Relaxed point defects in Te4HgBe3 (P-4m2)

Each is one defect in a periodic cell, named by the atoms that it adds and removes. Nearby atoms may have rearranged, and its site needn't be the most stable one. Unless it was free, the lattice is the bulk crystal's, which may come from another functional.

One interstitial H atom (Be48HHg16Te64, charge +1), loosely relaxed in r2SCAN+rVV10:
129
Lattice="8.1941 8.1941 0 -8.1941 8.1941 0 0 0 24.0043" pbc="T T T"
Te 4.041 8.19 0.044
Te 0.039 4.058 0.056
Te -8.085 8.184 0.114
Te -4.374 8.196 0.056
H 6.585 8.178 0.068
Te 0.036 12.311 0.054
Hg -4.054 6.101 1.905
Hg 4.143 6.061 1.899
Hg 0.044 6.16 1.872
Hg 0.043 10.205 1.874
Hg -4.056 10.292 1.905
Hg 4.143 10.323 1.895
Hg 0.069 2.068 2.001
Hg 0.071 14.293 2
Te -2.033 2.047 3.795
Te -6.077 6.137 3.835
Te -2.01 6.152 3.772
Te 2.076 6.155 3.764
Te -2.011 10.237 3.772
Te 2.076 10.233 3.766
Te -6.079 10.253 3.833
Te -2.034 14.342 3.795
Be -2.036 4.106 5.126
Be 2.068 4.119 5.139
Be -2.038 8.195 5.122
Be 2.068 8.193 5.119
Be 6.154 8.194 5.14
Be -2.036 12.284 5.126
Be 2.068 12.271 5.139
Be -6.121 8.196 5.158
Te -4.078 4.09 6.516
Te 0.012 4.104 6.504
Te -8.183 8.194 6.515
Te -4.074 8.194 6.52
Te 0.013 8.195 6.501
Te 4.107 8.194 6.509
Te -4.079 12.298 6.516
Te 0.012 12.284 6.505
Be 0.01 2.054 7.887
Be -4.084 6.143 7.892
Be 0.01 6.149 7.886
Be 4.11 6.149 7.892
Be -4.085 10.246 7.892
Be 0.01 10.24 7.886
Be 4.111 10.239 7.893
Be 0.01 14.334 7.887
Te -2.036 2.047 9.261
Te -6.137 6.142 9.258
Te -2.037 6.148 9.26
Te 2.057 6.144 9.258
Te -6.137 10.247 9.258
Te -2.038 10.241 9.26
Te 2.057 10.244 9.258
Te -2.037 14.342 9.26
Be -2.043 4.098 10.633
Be 2.056 4.099 10.636
Be -6.142 8.195 10.629
Be -2.043 8.195 10.636
Be 2.053 8.194 10.631
Be 6.153 8.194 10.635
Be -2.042 12.291 10.632
Be 2.056 12.29 10.636
Te -4.091 4.098 12.012
Te 0.004 4.098 12.007
Te -8.189 8.195 12.008
Te -4.096 8.195 12.005
Te 0.006 8.194 12.008
Te 4.1 8.195 12.006
Te -4.09 12.292 12.011
Te 0.004 12.292 12.008
Be 0 2.049 13.376
Be -4.098 6.148 13.378
Be -0.001 6.147 13.376
Be 4.096 6.148 13.378
Be -4.097 10.242 13.377
Be -0.001 10.242 13.376
Be 4.097 10.242 13.378
Be -0.001 14.342 13.376
Te -2.049 2.049 14.756
Te 2.045 2.047 14.755
Te -6.15 6.15 14.756
Te 6.144 6.146 14.755
Te -2.05 6.152 14.755
Te 2.045 6.152 14.757
Te -2.05 10.24 14.755
Te 2.045 10.239 14.755
Be -2.056 4.102 16.114
Be 2.034 4.099 16.114
Be -6.143 8.196 16.124
Be -2.051 8.196 16.129
Be 2.049 8.196 16.131
Be 6.139 8.194 16.12
Be -2.056 12.289 16.116
Be 2.035 12.291 16.113
Te -0.015 4.113 17.508
Te 4.081 4.094 17.487
Te -4.099 8.195 17.518
Te -0.002 8.195 17.513
Te 4.101 8.194 17.519
Te 8.191 8.194 17.499
Te -0.014 12.277 17.507
Te 4.082 12.298 17.486
Be -0.002 2.045 18.852
Be -4.096 6.134 18.881
Be 4.087 6.123 18.872
Be -0.007 6.161 18.905
Be -0.009 10.229 18.904
Be -4.098 10.257 18.88
Be 4.086 10.266 18.87
Be -0.003 14.344 18.853
Te -2.046 2.134 20.205
Te 2.029 2.146 20.203
Te 2.047 6.167 20.247
Te 2.047 10.227 20.244
Te 2.03 14.249 20.203
Te -2.046 14.265 20.208
Te -2.064 6.186 20.255
Te -2.066 10.208 20.255
Hg 5.598 8.2 21.8
Hg -6.106 8.199 21.887
Hg -1.959 4.173 22.152
Hg 2.052 4.165 22.162
Hg -2.319 8.2 22.197
Hg 1.917 8.2 22.174
Hg -1.962 12.229 22.151
Hg 2.052 12.233 22.162
Te -4.048 4.114 23.984
Te -0.159 8.187 23.975
Te -4.049 12.28 23.984

One interstitial H atom (Be48HHg16Te64, charge -1), loosely relaxed in r2SCAN+rVV10:
129
Lattice="8.1941 8.1941 0 -8.1941 8.1941 0 0 0 24.0043" pbc="T T T"
Te -0.023 4.186 0.005
Te 4.093 4.154 0.004
Te -4.074 8.075 0.004
Te -0.001 16.298 0.002
Hg -0.175 2.047 1.739
Hg -3.922 10.21 1.738
Hg 4.085 10.202 1.85
Hg -4.223 5.985 1.942
Hg 3.982 6.224 1.949
Hg 0.01 10.237 1.85
Hg 0.131 14.211 1.936
Hg 0.129 6.257 1.955
Te -6.146 10.234 3.45
Te -2.052 6.156 3.729
Te 6.155 6.155 3.73
Te 2.046 10.224 3.738
Te -2.036 10.255 3.76
Te 6.133 10.252 3.765
Te 2.056 6.09 3.868
Te -6.145 6.169 3.857
Be 2.049 12.278 5.037
Be -2.059 4.125 5.087
Be -2.046 8.191 5.084
Be 2.049 8.182 5.051
Be 6.144 8.187 5.087
Be -2.039 12.318 5.087
Be 2.05 3.285 5.508
Be -6.147 9.076 5.547
H 2.047 2.084 6.307
Te -0.058 4.072 6.524
Te -4.049 8.23 6.521
Te 0.005 8.201 6.48
Te 4.092 8.202 6.479
Te 8.146 8.231 6.526
Te -4.037 12.27 6.528
Te 0.013 12.285 6.477
Te 4.084 12.287 6.479
Be 0.003 6.148 7.846
Be -4.108 6.152 7.844
Be 4.098 6.151 7.849
Be 0.011 14.343 7.842
Be -0.079 2.054 7.94
Be -4.017 10.247 7.936
Be 0.008 10.245 7.859
Be 4.091 10.245 7.858
Te -2.051 6.15 9.238
Te 2.05 6.143 9.235
Te -6.147 6.156 9.239
Te 2.05 10.246 9.247
Te -2.041 14.343 9.24
Te 2.051 2.054 9.269
Te -1.996 10.246 9.301
Te 6.094 10.249 9.302
Be -2.064 4.115 10.633
Be 2.049 4.099 10.624
Be -6.145 8.202 10.623
Be -2.033 8.186 10.632
Be 2.049 8.19 10.609
Be 6.133 8.186 10.63
Be -2.032 12.306 10.632
Be 2.049 12.301 10.611
Te -4.109 4.11 12.01
Te -0.004 4.103 12.002
Te 4.103 4.106 12.002
Te -4.093 8.194 12.002
Te 0.012 8.184 12.009
Te 4.088 8.187 12.006
Te 8.19 8.193 12.001
Te 0.012 12.304 12.008
Be -0.004 2.05 13.369
Be 0.004 6.141 13.382
Be 4.095 6.145 13.38
Be -4.099 6.153 13.381
Be -4.092 10.246 13.368
Be 0.003 10.245 13.369
Be 4.095 10.244 13.369
Be 0.004 14.346 13.381
Te 2.049 2.051 14.743
Te 2.049 10.243 14.75
Te -2.052 2.051 14.751
Te -6.145 6.149 14.758
Te -2.048 6.148 14.755
Te 2.05 6.141 14.759
Te 6.146 6.146 14.755
Te -2.044 10.241 14.751
Be -2.047 4.099 16.128
Be 2.049 4.091 16.126
Be -6.145 8.2 16.123
Be -2.051 8.194 16.131
Be 2.052 8.196 16.125
Be 6.144 8.194 16.127
Be -2.045 12.29 16.127
Be 2.046 12.289 16.126
Te 0.004 4.093 17.504
Te -8.192 8.194 17.498
Te -4.103 8.196 17.505
Te 0.004 8.196 17.496
Te 4.096 8.195 17.504
Te -4.096 12.289 17.499
Te 0.002 12.287 17.506
Te 4.095 12.286 17.498
Be -0.005 2.044 18.89
Be -4.108 6.141 18.888
Be 0.015 6.147 18.887
Be 4.083 6.144 18.889
Be -4.09 10.243 18.891
Be 0.003 10.238 18.894
Be 4.096 10.242 18.894
Be 0.013 14.339 18.889
Te 2.05 2.053 20.22
Te -2.046 6.149 20.199
Te 2.048 6.127 20.244
Te 6.145 6.148 20.198
Te -6.144 6.17 20.241
Te -2.048 10.239 20.233
Te 2.05 10.248 20.226
Te 6.148 10.238 20.231
Hg -2.02 4.116 22.105
Hg -2.072 8.18 22.116
Hg 2.059 8.202 22.127
Hg 6.196 8.179 22.113
Hg -2.109 12.311 22.104
Hg 2.034 12.301 22.13
Hg 2.032 4.05 22.163
Hg -6.132 8.254 22.163
Te -0.005 8.194 23.971
Te 4.124 8.166 23.967
Te -0.037 12.274 23.962
Te 4.107 12.25 23.961

One interstitial H atom (Be48HHg16Te64, atomic moments summing to 0.6 μB), loosely relaxed in r2SCAN+rVV10:
129
Lattice="8.1941 8.1941 0 -8.1941 8.1941 0 0 0 24.0043" pbc="T T T"
Te -3.571 4.105 0.008
Te -4.911 8.185 0.033
Te -3.572 12.274 0.014
Te 7.486 8.186 0.33
H 6.084 8.186 1.282
Hg 4.079 6.129 1.827
Hg -4.016 6.212 1.806
Hg 0.025 6.184 1.791
Hg -4.022 10.158 1.809
Hg 0.018 10.193 1.792
Hg 4.072 10.242 1.823
Hg 0.088 2.214 1.921
Hg 0.095 14.162 1.918
Te -2.051 2.07 3.746
Te 2.042 6.148 3.747
Te -2.012 6.151 3.749
Te 2.037 10.241 3.747
Te -2.044 14.316 3.743
Te -6.068 6.136 3.788
Te -2.015 10.238 3.751
Te -6.074 10.253 3.789
Be -2.067 4.097 5.099
Be 2.05 4.104 5.11
Be -6.132 8.194 5.11
Be -2.028 8.194 5.097
Be 2.065 8.194 5.091
Be 6.169 8.193 5.071
Be -2.068 12.292 5.1
Be 2.05 12.285 5.11
Te -0.005 4.098 6.486
Te 4.096 4.104 6.504
Te -8.185 8.194 6.481
Te -4.079 8.193 6.494
Te 0.018 8.194 6.489
Te 4.118 8.194 6.474
Te -0.006 12.288 6.485
Te 4.097 12.284 6.503
Be 0.007 2.047 7.863
Be -4.091 6.145 7.871
Be 0.006 6.145 7.866
Be 4.11 6.154 7.869
Be -4.09 10.242 7.869
Be 0.006 10.242 7.867
Be 4.108 10.234 7.868
Be 0.006 14.34 7.861
Te -2.037 2.046 9.248
Te -6.14 6.146 9.248
Te -2.041 6.146 9.249
Te 2.057 6.145 9.244
Te -6.138 10.244 9.247
Te -2.041 10.244 9.249
Te 2.057 10.241 9.246
Te -2.035 14.342 9.249
Be -2.035 4.096 10.624
Be 2.063 4.098 10.623
Be -6.139 8.195 10.622
Be -2.038 8.195 10.625
Be 2.055 8.193 10.62
Be 6.154 8.194 10.626
Be -2.035 12.293 10.624
Be 2.064 12.291 10.623
Te -4.082 4.096 12.006
Te 0.015 4.096 12.003
Te -8.184 8.195 12.003
Te -4.09 8.194 12.001
Te 0.011 8.196 12.005
Te 4.102 8.196 12.003
Te -4.082 12.291 12.005
Te 0.016 12.293 12.002
Be 0.017 2.048 13.379
Be -4.089 6.147 13.378
Be 0.013 6.146 13.377
Be 4.109 6.148 13.378
Be -4.088 10.241 13.378
Be 0.012 10.245 13.377
Be 4.108 10.241 13.381
Be 0.016 14.341 13.379
Te -2.032 2.043 14.754
Te -6.133 6.139 14.766
Te -2.037 6.148 14.752
Te 2.06 6.149 14.759
Te -2.036 10.243 14.752
Te 2.059 10.24 14.761
Te -6.132 10.253 14.766
Te -2.033 14.346 14.754
Be -2.053 4.095 16.121
Be 2.04 4.108 16.144
Be -6.111 8.196 16.131
Be -2.008 8.195 16.126
Be 2.079 8.194 16.142
Be 6.179 8.195 16.139
Be -2.051 12.296 16.121
Be 2.042 12.282 16.142
Te -0.029 4.115 17.52
Te 4.095 4.116 17.508
Te -8.149 8.194 17.518
Te -4.042 8.194 17.498
Te 0.041 8.196 17.529
Te 4.139 8.195 17.527
Te -0.026 12.275 17.518
Te 4.095 12.274 17.509
Be 0.027 2.069 18.884
Be -4.051 6.133 18.867
Be 0.013 6.155 18.924
Be 4.116 6.152 18.918
Be 0.011 10.236 18.924
Be 4.114 10.237 18.919
Be -4.053 10.256 18.867
Be 0.028 14.321 18.885
Te -6.097 6.142 20.195
Te -6.099 10.261 20.195
Te -2.013 2.044 20.271
Te 2.062 6.15 20.288
Te -2.051 6.178 20.291
Te -2.053 10.217 20.292
Te 2.059 10.256 20.287
Te -2.012 14.353 20.271
Hg -7.044 8.206 21.945
Hg 2.704 4.047 22.067
Hg -1.447 4.106 22.083
Hg -2.939 8.2 22.116
Hg 1.333 8.208 22.081
Hg 5.531 8.2 22.121
Hg -1.448 12.296 22.085
Hg 2.703 12.366 22.067
Te 0.532 4.113 23.973
Te -0.656 8.191 23.966
Te 3.498 8.184 23.991
Te 0.53 12.264 23.972
